Relaxed surfaces of VMnP (Pnma)

Miller indices refer to the conventional cell with roughly a = 6.0 Å, b = 3.4 Å, c = 7.1 Å. A slab's termination, or an adsorbate's site, needn't be the most stable one. Unless it was free, the lattice is the bulk crystal's, which may come from another functional.

A (210) slab (20 Mn, 20 P and 20 V atoms), relaxed in r2SCAN+rVV10:
60
Lattice="7.1129 0 0 0 8.9761 0 0 0 24.6589" pbc="T T F"
P 6.245 2.298 7.205
P 4.424 6.786 7.205
Mn 4.02 1.973 7.748
V 4.808 4.42 7.708
Mn 6.649 6.461 7.748
V 5.861 8.908 7.708
Mn 0.423 4.086 7.798
Mn 3.134 8.574 7.799
P 2.564 3.607 8.293
P 0.992 8.095 8.293
V 1.2 1.528 8.379
V 2.356 6.016 8.379
P 4.454 0.404 9.54
P 6.215 4.892 9.54
V 5.923 2.48 9.711
V 4.746 6.968 9.711
Mn 3.993 4.396 9.996
Mn 6.676 8.884 9.996
Mn 3.087 2.073 10.166
Mn 0.47 6.561 10.166
V 1.19 3.99 10.49
V 2.367 8.479 10.49
P 0.931 1.581 10.71
P 2.626 6.069 10.71
P 4.505 2.905 11.743
P 6.164 7.393 11.743
V 4.733 0.496 11.949
V 5.936 4.984 11.949
Mn 6.663 2.452 12.256
Mn 4.006 6.94 12.256
Mn 0.45 0.062 12.403
Mn 3.107 4.55 12.403
V 2.38 2.019 12.71
V 1.177 6.507 12.71
P 0.949 4.097 12.916
P 2.608 8.585 12.916
P 6.182 0.933 13.949
P 4.487 5.421 13.949
V 4.746 3.012 14.169
V 5.923 7.5 14.169
Mn 4.026 0.441 14.493
Mn 6.643 4.929 14.493
Mn 0.436 2.606 14.663
Mn 3.12 7.094 14.663
V 1.19 0.035 14.948
V 2.366 4.523 14.948
P 2.658 2.11 15.119
P 0.898 6.598 15.119
V 5.912 0.986 16.28
V 4.757 5.474 16.28
P 6.121 3.395 16.366
P 4.549 7.883 16.366
Mn 3.093 0.542 16.911
Mn 3.979 2.917 16.86
Mn 0.464 5.03 16.911
Mn 6.69 7.405 16.86
V 1.252 2.583 16.951
V 2.305 7.071 16.951
P 0.867 0.216 17.454
P 2.689 4.704 17.454

A (112) slab (20 Mn, 20 P and 20 V atoms, net moment 0.2 μB), relaxed in r2SCAN+rVV10:
60
Lattice="6.835 0 0 3.302 9.2102 0 0 0 24.8105" pbc="T T F"
Mn 7.162 8.384 7.127
P 5.741 6.549 7.207
P 1.714 4.445 7.309
Mn 1.145 2.209 7.654
Mn 3.686 3.302 7.809
V 3.505 6.029 7.875
V 5.556 1.327 8.045
P 3.171 1.091 8.139
V 6.126 4.237 8.098
P 9.222 8.145 8.207
V 4.742 8.549 8.298
Mn 7.838 6.301 8.431
P 4.256 4.73 9.605
Mn 5.593 6.614 9.553
P 6.865 2.597 9.684
V 1.889 4.258 9.873
V 7.334 8.702 9.986
Mn 6.491 0.355 10.086
Mn 2.001 1.482 10.128
V 4.461 2.337 10.258
V 3.071 6.871 10.337
P 7.577 6.313 10.714
P 4.98 8.501 10.686
Mn 6.231 4.479 10.772
P 2.565 2.918 11.807
Mn 3.913 4.738 11.813
P 5.182 0.722 11.913
V 7.067 2.363 12.136
V 5.652 6.833 12.307
Mn 8.164 7.751 12.345
V 2.834 0.519 12.504
Mn 3.624 8.811 12.465
V 8.254 4.988 12.674
P 3.304 6.629 12.897
Mn 4.573 2.614 12.997
P 5.921 4.434 13.004
Mn 2.255 2.873 14.039
P 0.909 1.039 14.097
P 6.808 8.061 14.125
V 5.415 0.48 14.474
V 4.025 5.014 14.553
Mn 6.485 5.87 14.682
Mn 8.83 6.996 14.725
V 4.454 7.86 14.824
V 6.597 3.093 14.937
P 8.456 4.754 15.127
P 4.23 2.622 15.206
Mn 2.893 0.738 15.257
Mn 0.648 1.051 16.38
V 7.046 8.013 16.512
P 9.401 8.417 16.604
V 2.36 3.115 16.712
P 5.315 6.261 16.672
V 2.93 6.025 16.765
V 4.981 1.323 16.935
Mn 4.8 4.049 17.002
Mn 7.341 5.142 17.157
P 6.772 2.907 17.502
P 2.745 0.803 17.603
Mn 4.626 8.178 17.684

A (101) slab (12 Mn, 12 P and 12 V atoms, net moment 3.5 μB), relaxed in r2SCAN+rVV10:
36
Lattice="3.3592 0 0 0 9.275 0 0 0 27.1298" pbc="T T F"
P 0.84 0.508 7.136
V 2.519 2.32 7.541
Mn 2.519 5.394 7.772
V 0.84 7.464 7.813
P 0.84 3.825 8.433
Mn 2.519 0.008 8.641
Mn 0.84 1.688 9.37
P 2.519 7.156 9.476
Mn 0.84 5.658 9.884
V 2.519 3.5 10.347
P 2.519 1.015 10.737
V 0.84 8.417 10.693
P 0.84 4.448 11.834
V 2.519 6.337 11.836
V 0.84 1.97 12.195
Mn 2.519 9.075 12.648
P 0.84 7.611 13.066
Mn 2.519 3.757 13.208
Mn 0.84 5.518 13.922
P 2.519 1.664 14.063
Mn 0.84 0.2 14.481
V 2.519 7.305 14.935
V 0.84 2.938 15.293
P 2.519 4.827 15.296
V 2.519 0.858 16.437
P 0.84 8.26 16.393
V 0.84 5.775 16.783
Mn 2.519 3.617 17.246
P 0.84 2.119 17.654
Mn 2.519 7.587 17.76
Mn 0.84 9.267 18.489
P 2.519 5.45 18.697
V 2.519 1.811 19.317
Mn 0.84 3.881 19.358
V 0.84 6.955 19.589
P 2.519 8.767 19.993

A (013) slab (24 Mn, 24 P and 24 V atoms), relaxed in r2SCAN+rVV10:
72
Lattice="5.9526 0 0 0 12.335 0 0 0 25.2395" pbc="T T F"
P 1.568 5.533 7.336
P 1.408 11.7 7.337
V 0.401 3.368 7.467
V 2.575 9.536 7.468
Mn 2.125 1.565 7.588
Mn 4.94 5.815 7.631
Mn 0.851 7.733 7.589
Mn 3.989 11.982 7.632
P 4.405 2.008 7.865
P 4.523 8.176 7.865
V 3.142 4.017 8.411
V 5.786 10.184 8.411
V 0.216 0.709 9.133
V 2.76 6.876 9.133
P 1.443 2.854 9.49
Mn 0.826 5.089 9.539
P 1.534 9.021 9.49
Mn 2.15 11.257 9.539
Mn 5.1 3.161 9.846
Mn 3.828 9.328 9.846
P 4.499 5.366 9.962
P 4.429 11.534 9.962
V 3.223 1.381 10.171
V 5.706 7.548 10.171
V 2.776 4.104 11.199
V 0.2 10.271 11.199
P 1.435 0.124 11.323
P 1.541 6.292 11.324
Mn 0.85 2.293 11.555
Mn 2.127 8.461 11.555
Mn 5.111 0.418 11.769
Mn 3.818 6.586 11.769
P 4.518 2.606 11.949
P 4.411 8.774 11.949
V 5.737 4.828 12.141
V 3.192 10.996 12.141
V 2.761 1.339 13.098
V 0.215 7.507 13.099
P 1.542 3.561 13.29
P 1.434 9.729 13.291
Mn 2.135 5.749 13.47
Mn 0.841 11.917 13.47
Mn 3.826 3.874 13.684
Mn 5.103 10.042 13.684
P 4.411 6.043 13.916
P 4.518 12.211 13.916
V 5.753 2.064 14.041
V 3.176 8.232 14.041
V 0.247 4.787 15.068
V 2.729 10.954 15.068
P 1.523 0.801 15.277
P 1.453 6.969 15.277
Mn 2.124 3.007 15.393
Mn 0.852 9.174 15.393
Mn 3.802 1.078 15.7
P 4.419 3.314 15.75
Mn 5.127 7.246 15.7
P 4.51 9.482 15.75
V 3.193 5.459 16.106
V 5.736 11.626 16.106
V 0.166 2.151 16.829
V 2.81 8.318 16.829
P 1.429 4.159 17.374
P 1.547 10.327 17.374
Mn 1.964 0.353 17.608
Mn 1.013 6.52 17.608
Mn 5.102 4.602 17.651
Mn 3.827 10.77 17.651
V 3.377 2.799 17.772
V 5.552 8.967 17.772
P 4.544 0.635 17.903
P 4.385 6.802 17.903
